Relaxed structures from a DFT study of Al(CH3)I2 adsorbed on Al-terminated γ-TiAl(110)

They can include metastable forms and reference structures, such as a clean host or a free molecule. Learned potentials proposed many of the starting structures, and made any amorphous part.

A slab (Al49CH3I2Ti36), relaxed in rev-vdW-DF2 with the first 48 atoms held:
91
Lattice="12.1905 0 0 -4.0635 11.2331 0 0 0 25" pbc="T T F"
Al 0 1.404 6
Al 4.064 1.404 6
Al 8.127 1.404 6
Al 0 4.212 6
Al 4.064 4.212 6
Al 8.127 4.212 6
Al 0 7.021 6
Al 4.064 7.021 6
Al 8.127 7.021 6
Al 0 9.829 6
Al 4.064 9.829 6
Al 8.127 9.829 6
Ti 2.032 0 7.404
Ti 6.095 0 7.404
Ti 10.159 0 7.404
Ti 2.032 2.808 7.404
Ti 6.095 2.808 7.404
Ti 10.159 2.808 7.404
Ti -2.032 5.617 7.404
Ti 2.032 5.617 7.404
Ti 6.095 5.617 7.404
Ti -2.032 8.425 7.404
Ti 2.032 8.425 7.404
Ti 6.095 8.425 7.404
Al 0 1.404 8.808
Al 4.064 1.404 8.808
Al 8.127 1.404 8.808
Al 0 4.212 8.808
Al 4.064 4.212 8.808
Al 8.127 4.212 8.808
Al 0 7.021 8.808
Al 4.064 7.021 8.808
Al 8.127 7.021 8.808
Al 0 9.829 8.808
Al 4.064 9.829 8.808
Al 8.127 9.829 8.808
Ti 2.032 0 10.212
Ti 6.095 0 10.212
Ti 10.159 0 10.212
Ti 2.032 2.808 10.212
Ti 6.095 2.808 10.212
Ti 10.159 2.808 10.212
Ti -2.032 5.617 10.212
Ti 2.032 5.617 10.212
Ti 6.095 5.617 10.212
Ti -2.032 8.425 10.212
Ti 2.032 8.425 10.212
Ti 6.095 8.425 10.212
Al -0.004 1.405 11.629
Al 4.061 1.4 11.634
Al 8.133 1.409 11.63
Al 4.062 4.2 11.624
Al -0.006 7.014 11.638
Al 4.064 7.027 11.619
Al 8.132 7.013 11.638
Al -0.001 9.826 11.636
Al 4.066 9.838 11.63
Al 8.126 9.826 11.635
Al -0.01 4.224 11.652
Al 8.139 4.224 11.652
Ti 6.098 0.005 13.042
Ti 10.161 0.018 13.04
Ti 2.02 2.806 13.044
Ti 6.101 2.808 13.046
Ti 2.077 5.613 13.024
Ti 6.049 5.612 13.022
Ti -2.033 8.414 13.044
Ti 2.053 8.431 13.038
Ti 6.076 8.43 13.037
Ti -2.037 11.222 13.046
Ti 10.165 2.83 13.078
Ti -2.03 5.615 13.174
Al 0.063 7.039 14.335
Al 8.064 7.038 14.336
Al 0.001 1.391 14.358
Al 4.059 1.405 14.364
Al 8.129 1.397 14.354
Al 4.061 4.2 14.38
Al 4.065 7.021 14.37
Al 0.011 9.825 14.36
Al 4.066 9.839 14.36
Al 8.114 9.82 14.36
Al 0.093 4.217 14.525
Al 8.037 4.217 14.524
Al -2.031 5.647 15.933
I 0.06 4.057 17.227
I 8.068 4.071 17.227
H -1.13 7.689 17.242
C -2.02 7.043 17.339
H 9.282 7.691 17.25
H -2.016 6.592 18.341

A slab (Al49CH3I2Ti36), relaxed in rev-vdW-DF2 with the first 48 atoms held:
91
Lattice="12.1905 0 0 -4.0635 11.2331 0 0 0 25" pbc="T T F"
Al 0 1.404 6
Al 4.064 1.404 6
Al 8.127 1.404 6
Al 0 4.212 6
Al 4.064 4.212 6
Al 8.127 4.212 6
Al 0 7.021 6
Al 4.064 7.021 6
Al 8.127 7.021 6
Al 0 9.829 6
Al 4.064 9.829 6
Al 8.127 9.829 6
Ti 2.032 0 7.404
Ti 6.095 0 7.404
Ti 10.159 0 7.404
Ti 2.032 2.808 7.404
Ti 6.095 2.808 7.404
Ti 10.159 2.808 7.404
Ti -2.032 5.617 7.404
Ti 2.032 5.617 7.404
Ti 6.095 5.617 7.404
Ti -2.032 8.425 7.404
Ti 2.032 8.425 7.404
Ti 6.095 8.425 7.404
Al 0 1.404 8.808
Al 4.064 1.404 8.808
Al 8.127 1.404 8.808
Al 0 4.212 8.808
Al 4.064 4.212 8.808
Al 8.127 4.212 8.808
Al 0 7.021 8.808
Al 4.064 7.021 8.808
Al 8.127 7.021 8.808
Al 0 9.829 8.808
Al 4.064 9.829 8.808
Al 8.127 9.829 8.808
Ti 2.032 0 10.212
Ti 6.095 0 10.212
Ti 10.159 0 10.212
Ti 2.032 2.808 10.212
Ti 6.095 2.808 10.212
Ti 10.159 2.808 10.212
Ti -2.032 5.617 10.212
Ti 2.032 5.617 10.212
Ti 6.095 5.617 10.212
Ti -2.032 8.425 10.212
Ti 2.032 8.425 10.212
Ti 6.095 8.425 10.212
Al 0.008 1.421 11.63
Al 4.062 1.397 11.628
Al 8.122 1.394 11.629
Al 0.013 4.23 11.646
Al 4.066 4.216 11.63
Al 8.117 4.197 11.613
Al 0 7.006 11.644
Al 4.065 7.026 11.632
Al 8.12 7.03 11.612
Al -0.001 9.814 11.64
Al 4.061 9.826 11.637
Al 8.13 9.849 11.629
Ti 2.029 0.016 13.043
Ti 10.174 0.015 13.04
Ti 6.086 2.788 13.033
Ti 10.12 2.82 13.027
Ti 6.128 5.61 12.999
Ti 10.065 5.617 13.034
Ti -2.072 8.425 13.031
Ti 6.124 8.443 13.027
Ti 2.021 11.205 13.049
Ti 2.088 2.839 13.058
Ti 2.098 5.623 13.123
Ti 2.034 8.4 13.073
Al -0.098 7.032 14.323
Al 0.006 1.387 14.428
Al 4.062 1.382 14.364
Al 8.126 1.395 14.363
Al 8.092 4.196 14.374
Al -0.063 4.292 14.416
Al 8.101 7.024 14.366
Al 4.181 7.052 14.35
Al -0.025 9.808 14.364
Al 4.091 9.831 14.359
Al 8.126 9.84 14.363
Al 4.19 4.204 14.517
Al 2.083 5.797 15.764
I -0.073 2.83 16.82
I 4.142 4.304 17.23
H 0.466 7.201 17.265
C 1.371 6.593 17.429
H 2.14 7.247 17.872
H 1.131 5.809 18.162

A slab (Al49CH3I2Ti36), relaxed in rev-vdW-DF2 with the first 48 atoms held:
91
Lattice="12.1905 0 0 -4.0635 11.2331 0 0 0 25" pbc="T T F"
Al 0 1.404 6
Al 4.064 1.404 6
Al 8.127 1.404 6
Al 0 4.212 6
Al 4.064 4.212 6
Al 8.127 4.212 6
Al 0 7.021 6
Al 4.064 7.021 6
Al 8.127 7.021 6
Al 0 9.829 6
Al 4.064 9.829 6
Al 8.127 9.829 6
Ti 2.032 0 7.404
Ti 6.095 0 7.404
Ti 10.159 0 7.404
Ti 2.032 2.808 7.404
Ti 6.095 2.808 7.404
Ti 10.159 2.808 7.404
Ti -2.032 5.617 7.404
Ti 2.032 5.617 7.404
Ti 6.095 5.617 7.404
Ti -2.032 8.425 7.404
Ti 2.032 8.425 7.404
Ti 6.095 8.425 7.404
Al 0 1.404 8.808
Al 4.064 1.404 8.808
Al 8.127 1.404 8.808
Al 0 4.212 8.808
Al 4.064 4.212 8.808
Al 8.127 4.212 8.808
Al 0 7.021 8.808
Al 4.064 7.021 8.808
Al 8.127 7.021 8.808
Al 0 9.829 8.808
Al 4.064 9.829 8.808
Al 8.127 9.829 8.808
Ti 2.032 0 10.212
Ti 6.095 0 10.212
Ti 10.159 0 10.212
Ti 2.032 2.808 10.212
Ti 6.095 2.808 10.212
Ti 10.159 2.808 10.212
Ti -2.032 5.617 10.212
Ti 2.032 5.617 10.212
Ti 6.095 5.617 10.212
Ti -2.032 8.425 10.212
Ti 2.032 8.425 10.212
Ti 6.095 8.425 10.212
Al 4.067 1.401 11.635
Al 8.121 1.416 11.614
Al 0.001 4.196 11.648
Al 4.06 4.214 11.627
Al 8.131 4.226 11.628
Al -0.003 7.009 11.626
Al 4.061 7.009 11.627
Al 8.133 7.038 11.637
Al -0.002 9.834 11.621
Al 4.057 9.817 11.612
Al 8.13 9.846 11.64
Al 0.006 1.392 11.657
Ti 6.125 0.002 12.999
Ti 10.058 0 13.042
Ti 6.105 2.833 13.02
Ti 6.106 5.633 13.037
Ti 2.05 8.402 13
Ti 6.072 8.437 13.047
Ti -2.033 8.454 13.048
Ti 2.12 0.007 13.129
Ti 2.062 2.769 13.094
Ti 10.121 2.798 13.051
Ti -2.031 5.625 13.051
Ti 2.021 5.58 13.052
Al 4.088 4.234 14.348
Al 8.062 9.847 14.324
Al -0.085 1.388 14.351
Al 8.075 1.415 14.372
Al -0.014 4.177 14.376
Al 8.117 4.228 14.365
Al 0.009 6.972 14.437
Al 4.038 7.012 14.36
Al 8.136 7.047 14.372
Al 0.109 9.85 14.422
Al 4.012 9.814 14.366
Al 4.233 1.43 14.512
Al 2.053 0.076 15.768
I 0.127 8.392 16.842
I 4.089 1.634 17.221
H 8.507 10.036 17.306
C -2.935 10.832 17.451
H 0.608 0.484 17.849
H -2.213 10.492 18.208

A slab (Al49CH3I2Ti36), relaxed in rev-vdW-DF2 with the first 48 atoms held:
91
Lattice="12.1905 0 0 -4.0635 11.2331 0 0 0 25" pbc="T T F"
Al 0 1.404 6
Al 4.064 1.404 6
Al 8.127 1.404 6
Al 0 4.212 6
Al 4.064 4.212 6
Al 8.127 4.212 6
Al 0 7.021 6
Al 4.064 7.021 6
Al 8.127 7.021 6
Al 0 9.829 6
Al 4.064 9.829 6
Al 8.127 9.829 6
Ti 2.032 0 7.404
Ti 6.095 0 7.404
Ti 10.159 0 7.404
Ti 2.032 2.808 7.404
Ti 6.095 2.808 7.404
Ti 10.159 2.808 7.404
Ti -2.032 5.617 7.404
Ti 2.032 5.617 7.404
Ti 6.095 5.617 7.404
Ti -2.032 8.425 7.404
Ti 2.032 8.425 7.404
Ti 6.095 8.425 7.404
Al 0 1.404 8.808
Al 4.064 1.404 8.808
Al 8.127 1.404 8.808
Al 0 4.212 8.808
Al 4.064 4.212 8.808
Al 8.127 4.212 8.808
Al 0 7.021 8.808
Al 4.064 7.021 8.808
Al 8.127 7.021 8.808
Al 0 9.829 8.808
Al 4.064 9.829 8.808
Al 8.127 9.829 8.808
Ti 2.032 0 10.212
Ti 6.095 0 10.212
Ti 10.159 0 10.212
Ti 2.032 2.808 10.212
Ti 6.095 2.808 10.212
Ti 10.159 2.808 10.212
Ti -2.032 5.617 10.212
Ti 2.032 5.617 10.212
Ti 6.095 5.617 10.212
Ti -2.032 8.425 10.212
Ti 2.032 8.425 10.212
Ti 6.095 8.425 10.212
Al -0.001 1.391 11.623
Al 0 4.219 11.619
Al 4.069 4.205 11.638
Al 8.121 4.205 11.638
Al 0.002 7.03 11.629
Al 4.062 7.017 11.635
Al 8.126 7.018 11.636
Al 0.006 9.834 11.63
Al 4.06 9.83 11.629
Al 8.124 9.825 11.633
Al 4.076 1.416 11.653
Al 8.117 1.416 11.652
Ti 2.037 0 13.046
Ti 1.985 2.804 13.022
Ti 10.204 2.805 13.023
Ti -2.01 5.623 13.038
Ti 2.012 5.621 13.037
Ti 6.093 5.605 13.044
Ti -2.029 8.43 13.042
Ti 2.034 8.442 13.04
Ti 6.09 8.413 13.046
Ti 6.084 11.231 13.043
Ti 6.101 0.021 13.078
Ti 6.098 2.806 13.174
Al 4 4.229 14.336
Al 8.19 4.231 14.335
Al -0.003 1.392 14.379
Al 0.001 4.213 14.37
Al 0.003 7.03 14.36
Al 4.051 7.011 14.36
Al 8.138 7.017 14.359
Al 0.001 9.822 14.354
Al 4.065 9.816 14.358
Al 8.123 9.829 14.364
Al 3.972 1.409 14.523
Al 8.221 1.408 14.525
Al 6.097 2.839 15.932
I 4.005 1.26 17.226
I 8.188 1.252 17.227
H 5.223 4.89 17.244
H 7.001 4.873 17.25
C 6.106 4.235 17.339
H 6.099 3.783 18.341
